Relaxed structures: Fdd2 Y3Ge5(010) on Pnma TiSi(001)

3 cells of Y3Ge5(010) on 5 of TiSi(001), with [10-1] along [1-10]; the film is strained by +2.0% and −2.0% in the plane and +0.1% along its normal. The learned potential PET-MAD placed the film on the substrate, for up to three pairs of terminations. DFT then relaxed up to 6 Å on each side of the interface, with the rest of the substrate held and the rest of the film rigid, and the same atoms of each slab alone.

The interface (45 Ge, 50 Si, 50 Ti and 27 Y atoms), relaxed in r2SCAN+rVV10:
172
Lattice="3.6269 6.4998 0 -14.5077 6.4998 0 0 0 38.4" pbc="T T F"
Si -11.789 6.716 6.99
Si -8.162 6.716 6.99
Si -4.535 6.716 6.99
Si -0.908 6.716 6.99
Si 2.719 6.716 6.99
Ti -2.723 1.908 7.088
Ti 0.904 1.908 7.088
Ti -9.977 8.408 7.088
Ti -6.35 8.408 7.088
Ti -2.723 8.408 7.088
Si -4.536 3.554 7.915
Si -0.909 3.554 7.915
Si -11.79 10.054 7.915
Si -8.163 10.054 7.915
Si -4.536 10.054 7.915
Ti -9.976 5.382 8.15
Ti -6.349 5.382 8.15
Ti -2.722 5.382 8.15
Ti 0.905 5.382 8.15
Ti -9.976 11.882 8.15
Ti -0.908 1.163 9.438
Ti -11.789 7.663 9.438
Ti -8.162 7.663 9.438
Ti -4.535 7.663 9.438
Ti -0.908 7.663 9.438
Si -6.348 2.981 9.473
Si -2.721 2.981 9.473
Si 0.906 2.981 9.473
Si -9.975 9.481 9.473
Si -6.348 9.481 9.473
Si -13.602 6.213 10.549
Si -9.975 6.213 10.549
Si -6.348 6.214 10.549
Si -2.721 6.213 10.549
Si 0.906 6.213 10.549
Ti -8.161 4.403 10.598
Ti -4.534 4.403 10.598
Ti -0.907 4.403 10.598
Ti -11.788 10.903 10.598
Ti -8.161 10.903 10.598
Ti -2.72 2.107 11.886
Ti 0.907 2.107 11.886
Ti -9.974 8.607 11.886
Ti -6.347 8.607 11.886
Ti -2.72 8.607 11.886
Si -11.787 6.786 11.969
Si -8.161 6.786 11.969
Si -4.534 6.786 11.969
Si -0.907 6.786 11.969
Si 2.72 6.786 11.969
Si -4.534 3.536 13.019
Si -0.907 3.536 13.019
Si -11.787 10.036 13.019
Si -8.161 10.036 13.019
Si -4.534 10.036 13.019
Ti -9.976 5.349 13.079
Ti -2.72 5.349 13.095
Ti 0.906 5.349 13.096
Ti -6.345 5.36 13.11
Ti -9.978 11.851 13.101
Ti -0.905 1.134 14.385
Si -6.348 2.965 14.447
Ti -0.919 7.629 14.364
Ti -11.791 7.654 14.401
Ti -8.14 7.656 14.396
Ti -4.552 7.651 14.414
Si -6.346 9.478 14.44
Si -2.734 2.952 14.477
Si 0.906 2.955 14.505
Si -9.977 9.465 14.474
Ti -0.921 4.479 15.461
Si -13.592 6.211 15.52
Si -2.766 6.224 15.512
Si 0.91 6.228 15.523
Si -9.96 6.25 15.461
Ti -8.16 4.426 15.552
Ti -4.551 4.389 15.648
Si -6.355 6.219 15.57
Ti -11.785 10.892 15.65
Ti -8.159 10.9 15.554
Ti -6.4 8.609 16.807
Ti -2.675 8.599 16.816
Ti -2.775 2.08 16.921
Ti -10.008 8.638 16.912
Ti 0.928 2.055 16.997
Si -11.748 6.731 17.035
Si -0.943 6.77 16.954
Si 2.714 6.759 16.974
Si -8.162 6.815 17.103
Si -4.558 6.813 17.084
Si -0.941 3.544 17.681
Ti -9.902 5.1 17.746
Si -4.487 9.888 17.856
Ti -2.778 5.203 17.994
Ti -10.008 11.678 17.954
Si -4.57 3.396 18.142
Ti -6.35 5.239 18.149
Ti 0.847 5.348 18.096
Si -8.14 9.954 18.111
Si -11.864 9.979 18.255
Ge -1.895 0.951 19.442
Ge -1.418 6.467 19.695
Ge -13.92 7.228 19.673
Y -4.009 7.971 19.844
Ge -8.845 4.313 19.972
Y -11.406 6.043 20.082
Y -0.324 3.338 20.259
Ge -4.545 5.164 20.307
Ge -8.554 9.76 20.748
Y -4.081 2.407 21.093
Y -7.767 6.939 21.075
Y -11.342 11.267 21.093
Ge -6.705 4.173 21.272
Ge 0.457 6.058 21.258
Ge -10.551 8.447 21.349
Ge -5.038 7.104 22.479
Y -2.387 5.607 22.589
Ge -1.452 2.726 22.73
Y -13.162 7.821 22.702
Y -5.956 10.001 22.664
Ge -8.591 11.507 22.705
Ge -2.953 8.559 22.838
Ge 0.738 4.158 22.987
Ge -10.074 6.458 22.974
Ge -7.078 7.468 24.031
Ge -10.757 11.78 24.018
Ge -3.527 3.07 24.052
Y -5.935 4.74 24.133
Y 1.31 6.843 24.151
Y -9.542 9.091 24.187
Ge -8.739 4.734 25.214
Ge -1.485 6.901 25.214
Ge -12.365 9.068 25.214
Y -0.597 3.645 25.525
Y -11.478 5.812 25.525
Y -4.224 7.979 25.525
Ge 0.407 0.74 25.615
Ge -3.22 5.073 25.615
Ge -6.847 9.406 25.615
Ge -6.845 4.01 26.924
Ge 0.409 6.176 26.924
Ge -10.471 8.343 26.924
Y -4.222 2.575 26.979
Y -7.849 6.909 26.979
Y -11.475 11.242 26.979
Ge -1.473 1.503 27.344
Ge -5.1 5.836 27.344
Ge -8.727 10.169 27.344
Ge 0.195 4.121 28.372
Y -2.275 5.772 28.389
Ge -10.685 6.288 28.372
Y -13.156 7.939 28.389
Ge -3.432 8.454 28.372
Y -5.902 10.105 28.389
Ge -2.983 3.151 29.627
Ge -6.609 7.484 29.627
Ge -10.236 11.817 29.627
Y -5.978 4.613 29.876
Y 1.276 6.779 29.876
Y -9.605 8.946 29.876
Ge 2.183 4.023 30.019
Ge -8.698 6.19 30.019
Ge -1.444 8.357 30.019
Y -0.521 3.552 31.136
Y -11.402 5.719 31.136
Y -4.148 7.885 31.136
Ge 0.266 0.706 31.318
Ge -3.361 5.039 31.318
Ge -6.988 9.372 31.318
Ge -8.563 4.192 31.474
Ge -1.309 6.359 31.474
Ge -12.19 8.525 31.474

The strained slab of Fdd2 Y3Ge5(010) alone (45 Ge and 27 Y atoms), relaxed in r2SCAN+rVV10:
72
Lattice="3.6269 6.4998 0 -14.5077 6.4998 0 0 0 25.6" pbc="T T F"
Ge -8.834 4.166 6.926
Ge -1.58 6.333 6.927
Ge -12.461 8.5 6.925
Y -0.361 3.649 7.156
Y -11.241 5.815 7.156
Y -3.988 7.981 7.157
Ge -1.209 0.994 8.022
Ge -4.837 5.327 8.023
Ge -8.461 9.661 8.022
Y -4.199 2.395 8.443
Ge -6.875 3.967 8.409
Ge 0.38 6.134 8.408
Y -7.827 6.729 8.444
Ge -10.501 8.301 8.407
Y -11.454 11.062 8.443
Ge -1.428 2.853 9.797
Y -2.381 5.645 9.834
Ge -5.056 7.187 9.797
Y -13.262 7.811 9.834
Y -6.008 9.979 9.835
Ge -8.683 11.52 9.797
Ge 0.702 4.195 10.176
Ge -10.181 6.363 10.175
Ge -2.925 8.528 10.176
Ge -3.524 3.017 11.255
Y -5.963 4.683 11.311
Y 1.291 6.849 11.311
Ge -7.149 7.351 11.255
Y -9.59 9.016 11.31
Ge -10.777 11.683 11.255
Ge -8.785 4.677 12.398
Ge -1.531 6.844 12.398
Ge -12.412 9.011 12.398
Y -0.644 3.588 12.709
Y -11.525 5.755 12.709
Y -4.271 7.922 12.709
Ge 0.361 0.682 12.799
Ge -3.266 5.016 12.799
Ge -6.893 9.349 12.799
Ge -6.891 3.953 14.108
Ge 0.363 6.119 14.108
Ge -10.518 8.286 14.108
Y -4.268 2.518 14.163
Y -7.895 6.852 14.163
Y -11.522 11.185 14.163
Ge -1.52 1.446 14.528
Ge -5.146 5.779 14.528
Ge -8.773 10.112 14.528
Ge 0.149 4.064 15.556
Y -2.322 5.715 15.573
Ge -10.732 6.231 15.556
Y -13.203 7.881 15.573
Ge -3.478 8.397 15.556
Y -5.949 10.048 15.573
Ge -3.029 3.094 16.811
Ge -6.656 7.427 16.811
Ge -10.283 11.76 16.811
Y -6.024 4.556 17.06
Y 1.23 6.723 17.06
Y -9.651 8.889 17.06
Ge 2.136 3.966 17.203
Ge -8.744 6.133 17.203
Ge -1.49 8.3 17.203
Y -0.567 3.495 18.32
Y -11.448 5.662 18.32
Y -4.194 7.828 18.32
Ge 0.219 0.649 18.502
Ge -3.408 4.982 18.502
Ge -7.034 9.315 18.502
Ge -8.609 4.135 18.658
Ge -1.356 6.302 18.658
Ge -12.236 8.469 18.658

The interface (45 Ge, 50 Si, 50 Ti and 27 Y atoms), relaxed in r2SCAN+rVV10:
172
Lattice="3.6269 6.4998 0 -14.5077 6.4998 0 0 0 38.4" pbc="T T F"
Si -11.789 6.716 6.954
Si -8.162 6.716 6.954
Si -4.535 6.716 6.954
Si -0.908 6.716 6.954
Si 2.719 6.716 6.954
Ti -2.723 1.908 7.052
Ti 0.904 1.908 7.052
Ti -9.977 8.408 7.052
Ti -6.35 8.408 7.052
Ti -2.723 8.408 7.052
Si -4.536 3.554 7.879
Si -0.909 3.554 7.879
Si -11.79 10.054 7.879
Si -8.163 10.054 7.879
Si -4.536 10.054 7.879
Ti -9.976 5.382 8.114
Ti -6.349 5.382 8.114
Ti -2.722 5.382 8.114
Ti 0.905 5.382 8.114
Ti -9.976 11.882 8.114
Ti -0.908 1.163 9.402
Si -6.348 2.981 9.437
Si -2.721 2.981 9.437
Si 0.906 2.981 9.437
Ti -11.789 7.663 9.402
Ti -8.162 7.663 9.402
Ti -4.535 7.663 9.402
Ti -0.908 7.663 9.402
Si -9.975 9.481 9.437
Si -6.348 9.481 9.437
Si -13.602 6.213 10.513
Si -9.975 6.213 10.513
Si -6.348 6.214 10.513
Si -2.721 6.213 10.513
Si 0.906 6.213 10.513
Ti -8.161 4.403 10.562
Ti -4.534 4.403 10.562
Ti -0.907 4.403 10.562
Ti -11.788 10.903 10.562
Ti -8.161 10.903 10.562
Ti -2.72 2.107 11.85
Ti 0.907 2.107 11.85
Ti -9.974 8.607 11.85
Ti -6.347 8.607 11.85
Ti -2.72 8.607 11.85
Si -11.787 6.786 11.932
Si -8.161 6.786 11.932
Si -4.534 6.786 11.932
Si -0.907 6.786 11.932
Si 2.72 6.786 11.932
Si -4.534 3.536 12.982
Si -0.907 3.536 12.982
Ti 0.909 5.342 13.029
Si -11.787 10.036 12.982
Si -8.161 10.036 12.982
Si -4.534 10.036 12.982
Ti -9.971 5.349 13.061
Ti -6.348 5.352 13.069
Ti -2.72 5.355 13.054
Ti -9.972 11.849 13.055
Ti -0.885 1.156 14.314
Ti -11.774 7.641 14.346
Ti -8.146 7.636 14.34
Ti -0.897 7.654 14.317
Si -2.716 2.975 14.399
Si 0.923 2.97 14.421
Ti -4.537 7.659 14.373
Si -9.965 9.461 14.447
Si -6.345 2.968 14.462
Si -6.341 9.466 14.46
Ti -0.893 4.463 15.443
Si 0.977 6.211 15.406
Si -13.586 6.222 15.458
Si -9.992 6.213 15.479
Si -6.295 6.199 15.487
Si -2.766 6.229 15.467
Ti -4.508 4.364 15.634
Ti -11.768 10.873 15.618
Ti -8.144 10.898 15.583
Ti -8.152 4.372 15.655
Si -0.863 6.742 16.717
Ti -2.68 2.143 16.772
Ti 0.89 2.11 16.806
Si -8.135 6.762 16.796
Si 2.701 6.842 16.902
Ti -9.935 8.634 16.896
Ti -6.37 8.648 16.932
Ti -2.703 8.598 16.92
Si -11.768 6.811 17.001
Si -4.529 6.815 17.04
Si -0.853 3.632 17.762
Ti -10.08 11.816 17.881
Ti -6.327 5.27 17.998
Ti -2.647 5.342 17.988
Si -4.459 3.428 18.067
Ti 0.964 5.408 18.092
Ti -9.883 5.46 18.103
Si -11.819 9.885 18.14
Si -8.192 10.158 18.069
Si -4.485 10.021 18.255
Ge -0.78 7.542 18.929
Ge -8.048 7.613 19.062
Ge -13.11 7.76 19.352
Ge 2.917 6.426 19.912
Ge -6.383 9.956 19.933
Y -4.932 7.493 19.956
Ge -4.268 4.752 20.066
Y -1.616 2.86 20.233
Ge 1.425 3.714 20.335
Y -8.722 11.72 20.504
Y -10.504 8.488 20.808
Ge -9.515 5.744 21.218
Y -6.949 4.138 21.276
Ge -2.357 7.774 21.324
Y 0.337 6.336 21.457
Ge -4.041 2.777 21.736
Ge -7.394 7.092 21.689
Ge -11.312 11.306 21.791
Ge -0.628 3.841 22.813
Y 0.436 1.065 22.861
Y -3.184 5.387 22.896
Ge -11.447 6.123 22.93
Ge -4.338 8.146 22.902
Y -6.769 9.739 22.905
Ge -9.679 10.084 23.528
Ge -6.051 5.643 23.737
Ge -2.384 1.255 23.872
Ge -7.73 3.717 24.343
Y -8.776 6.611 24.273
Ge -11.326 8.173 24.275
Y -1.552 8.728 24.305
Y 2.038 4.427 24.35
Ge -0.524 5.817 24.369
Ge -0.518 0.414 25.668
Ge -4.145 4.747 25.668
Ge -7.771 9.081 25.668
Y -1.521 3.319 25.757
Y -5.147 7.652 25.757
Y -8.774 11.985 25.757
Ge 1.222 2.235 26.063
Ge -9.658 4.402 26.063
Ge -2.404 6.568 26.063
Y -6.847 4.414 27.148
Y 0.406 6.58 27.148
Y -10.474 8.747 27.148
Ge -4.415 2.738 27.189
Ge -8.042 7.071 27.189
Ge -11.669 11.405 27.189
Ge -0.165 3.91 28.284
Ge -11.046 6.077 28.284
Ge -3.792 8.243 28.284
Y 0.38 1.022 28.618
Y -3.247 5.355 28.618
Y -6.874 9.688 28.618
Ge -2.302 2.549 28.657
Ge -5.929 6.882 28.657
Ge -9.556 11.215 28.657
Ge -7.758 3.692 30.008
Y 2.196 4.296 30.008
Ge -0.504 5.858 30.008
Y -8.685 6.463 30.008
Ge -11.385 8.025 30.008
Y -1.431 8.63 30.008
Ge -5.707 5.03 30.454
Ge 1.547 7.196 30.454
Ge -9.334 9.363 30.454
Y -1.203 3.349 31.276
Y -12.084 5.516 31.276
Y -4.83 7.683 31.276
Ge -2.442 6.02 31.521
Ge -13.323 8.186 31.521
Ge -6.069 10.353 31.521

The strained slab of Fdd2 Y3Ge5(010) alone (45 Ge and 27 Y atoms), relaxed in r2SCAN+rVV10:
72
Lattice="3.6269 6.4998 0 -14.5077 6.4998 0 0 0 25.6" pbc="T T F"
Ge -2.088 6.049 6.978
Ge -12.97 8.216 6.977
Ge -5.715 10.382 6.978
Ge -0.542 0.46 7.105
Ge -4.17 4.793 7.105
Ge -7.797 9.127 7.105
Y -1.325 3.271 7.258
Y -4.952 7.604 7.258
Y -8.579 11.937 7.257
Ge 1.392 3.746 8.327
Ge -9.489 5.912 8.326
Ge -2.235 8.079 8.326
Y -6.769 4.347 8.531
Y 0.485 6.514 8.531
Y -10.396 8.68 8.531
Ge -3.79 2.876 8.716
Ge -7.418 7.21 8.716
Ge -11.044 11.543 8.717
Y 0.574 1.165 9.999
Ge -0.582 3.854 10.008
Y -3.053 5.498 9.999
Ge -11.462 6.021 10.008
Ge -4.208 8.188 10.008
Y -6.68 9.831 9.999
Ge -2.251 1.27 11.043
Ge -5.878 5.604 11.042
Ge -9.505 9.938 11.042
Y -5.009 2.292 11.396
Ge -7.616 3.729 11.448
Y 2.244 4.458 11.397
Ge -0.362 5.895 11.448
Y -8.636 6.625 11.396
Ge -11.242 8.062 11.448
Ge -0.382 0.467 12.796
Ge -4.009 4.801 12.796
Ge -7.636 9.134 12.796
Y -1.385 3.372 12.885
Y -12.266 5.538 12.885
Y -5.012 7.705 12.885
Ge -9.523 4.455 13.19
Ge -2.269 6.621 13.19
Ge -13.15 8.788 13.19
Ge -4.28 2.791 14.316
Y -6.712 4.467 14.276
Y 0.541 6.633 14.276
Ge -7.907 7.125 14.316
Y -10.339 8.8 14.276
Ge -11.534 11.458 14.316
Ge -0.03 3.963 15.412
Ge -10.911 6.13 15.412
Ge -3.657 8.296 15.412
Y 0.515 1.075 15.745
Y -3.112 5.408 15.745
Y -6.739 9.741 15.745
Ge -2.167 2.602 15.785
Ge -5.794 6.935 15.785
Ge -9.421 11.268 15.785
Ge -7.623 3.745 17.135
Y 2.331 4.349 17.136
Ge -0.369 5.911 17.135
Y -8.55 6.516 17.136
Ge -11.25 8.078 17.135
Y -1.296 8.683 17.136
Ge -5.572 5.083 17.582
Ge 1.682 7.249 17.582
Ge -9.199 9.416 17.582
Y -1.068 3.402 18.404
Y -11.949 5.569 18.404
Y -4.695 7.736 18.404
Ge -2.307 6.073 18.649
Ge -13.188 8.239 18.649
Ge -5.934 10.406 18.649
